Relaxed structures from a DFT study of CH2CCH adsorbed on Al/Ir-terminated IrAl(110)

They can include metastable forms and reference structures, such as a clean host or a free molecule. Learned potentials proposed many of the starting structures, and made any amorphous part.

A slab (Al32C3H3Ir32), relaxed in rev-vdW-DF2 with the first 32 atoms held:
70
Lattice="10.4141 0 0 -3.4714 9.8185 0 0 0 22.5" pbc="T T F"
Ir 0.868 1.227 6
Al 3.471 1.227 6
Ir 6.075 1.227 6
Al 8.678 1.227 6
Al 0 3.682 6
Ir 2.603 3.682 6
Al 5.207 3.682 6
Ir 7.81 3.682 6
Ir -0.868 6.136 6
Al 1.736 6.136 6
Ir 4.339 6.136 6
Al 6.943 6.136 6
Al -1.736 8.591 6
Ir 0.868 8.591 6
Al 3.471 8.591 6
Ir 6.075 8.591 6
Al 0 0 8.126
Ir 2.603 0 8.126
Al 5.207 0 8.126
Ir 7.81 0 8.126
Ir -0.868 2.455 8.126
Al 1.736 2.455 8.126
Ir 4.339 2.455 8.126
Al 6.943 2.455 8.126
Al -1.736 4.909 8.126
Ir 0.868 4.909 8.126
Al 3.471 4.909 8.126
Ir 6.075 4.909 8.126
Ir -2.603 7.364 8.126
Al 0 7.364 8.126
Ir 2.603 7.364 8.126
Al 5.207 7.364 8.126
Ir 0.859 1.218 10.194
Ir 6.025 1.262 10.237
Ir 2.638 3.658 10.232
Ir 7.812 3.684 10.204
Ir -0.83 6.109 10.225
Ir 4.344 6.148 10.194
Ir 0.866 8.589 10.203
Ir 6.075 8.591 10.198
Al 3.454 1.207 10.282
Al 8.659 1.219 10.258
Al 0.006 3.677 10.285
Al 5.221 3.705 10.283
Al 1.743 6.133 10.285
Al 6.964 6.148 10.257
Al -1.74 8.567 10.257
Al 3.473 8.612 10.258
Ir 7.799 0.008 12.275
Ir 9.505 2.417 12.268
Ir 0.877 4.903 12.339
Ir 6.114 4.963 12.27
Ir -2.6 7.361 12.281
Ir 2.625 7.415 12.269
Ir -0.906 9.763 12.269
Al 1.633 2.357 12.425
Ir 4.32 2.467 12.386
Al 3.528 5.038 12.425
Al 5.198 0.003 12.495
Al 6.937 2.462 12.495
Al -1.713 4.914 12.531
Al 0.002 7.341 12.531
Al 5.228 7.406 12.564
Al 6.91 9.783 12.563
C 3.144 3.298 13.873
C 2.017 4.095 13.926
C 4.155 2.583 14.578
H 1.656 4.348 14.933
H 3.888 1.641 15.063
H 4.955 3.149 15.063

A slab (Al32C3H3Ir32), relaxed in rev-vdW-DF2 with the first 32 atoms held:
70
Lattice="10.4141 0 0 -3.4714 9.8185 0 0 0 22.5" pbc="T T F"
Ir 0.868 1.227 6
Al 3.471 1.227 6
Ir 6.075 1.227 6
Al 8.678 1.227 6
Al 0 3.682 6
Ir 2.603 3.682 6
Al 5.207 3.682 6
Ir 7.81 3.682 6
Ir -0.868 6.136 6
Al 1.736 6.136 6
Ir 4.339 6.136 6
Al 6.943 6.136 6
Al -1.736 8.591 6
Ir 0.868 8.591 6
Al 3.471 8.591 6
Ir 6.075 8.591 6
Al 0 0 8.126
Ir 2.603 0 8.126
Al 5.207 0 8.126
Ir 7.81 0 8.126
Ir -0.868 2.455 8.126
Al 1.736 2.455 8.126
Ir 4.339 2.455 8.126
Al 6.943 2.455 8.126
Al -1.736 4.909 8.126
Ir 0.868 4.909 8.126
Al 3.471 4.909 8.126
Ir 6.075 4.909 8.126
Ir -2.603 7.364 8.126
Al 0 7.364 8.126
Ir 2.603 7.364 8.126
Al 5.207 7.364 8.126
Ir 0.9 1.216 10.221
Ir 6.042 1.263 10.235
Ir 2.632 3.649 10.23
Ir 7.811 3.683 10.197
Ir -0.867 6.131 10.199
Ir 4.347 6.135 10.189
Ir 0.841 8.598 10.208
Ir 6.078 8.586 10.193
Al 3.474 1.221 10.301
Al 8.682 1.228 10.256
Al 0.001 3.68 10.277
Al 5.215 3.694 10.293
Al 1.736 6.138 10.253
Al 6.95 6.136 10.259
Al -1.744 8.568 10.28
Al 3.466 8.597 10.273
Ir 7.846 0.002 12.269
Ir 9.555 2.42 12.269
Ir 0.903 4.924 12.268
Ir 6.117 4.937 12.277
Ir 2.615 7.338 12.268
Ir 7.799 7.327 12.285
Al 3.503 4.934 12.416
Ir -0.785 9.766 12.352
Ir 4.429 2.413 12.455
Al 1.668 2.506 12.54
Al 7.005 2.466 12.523
Al -1.692 4.886 12.526
Al 0.006 7.332 12.537
Al 5.206 7.371 12.533
Al -3.455 9.791 12.456
Al 1.818 9.757 12.475
C 3.125 2.023 14.147
C 2.436 0.86 14.16
C 4.151 2.828 14.657
H 3.977 3.889 14.857
H 1.893 0.515 15.05
H 4.922 2.371 15.286
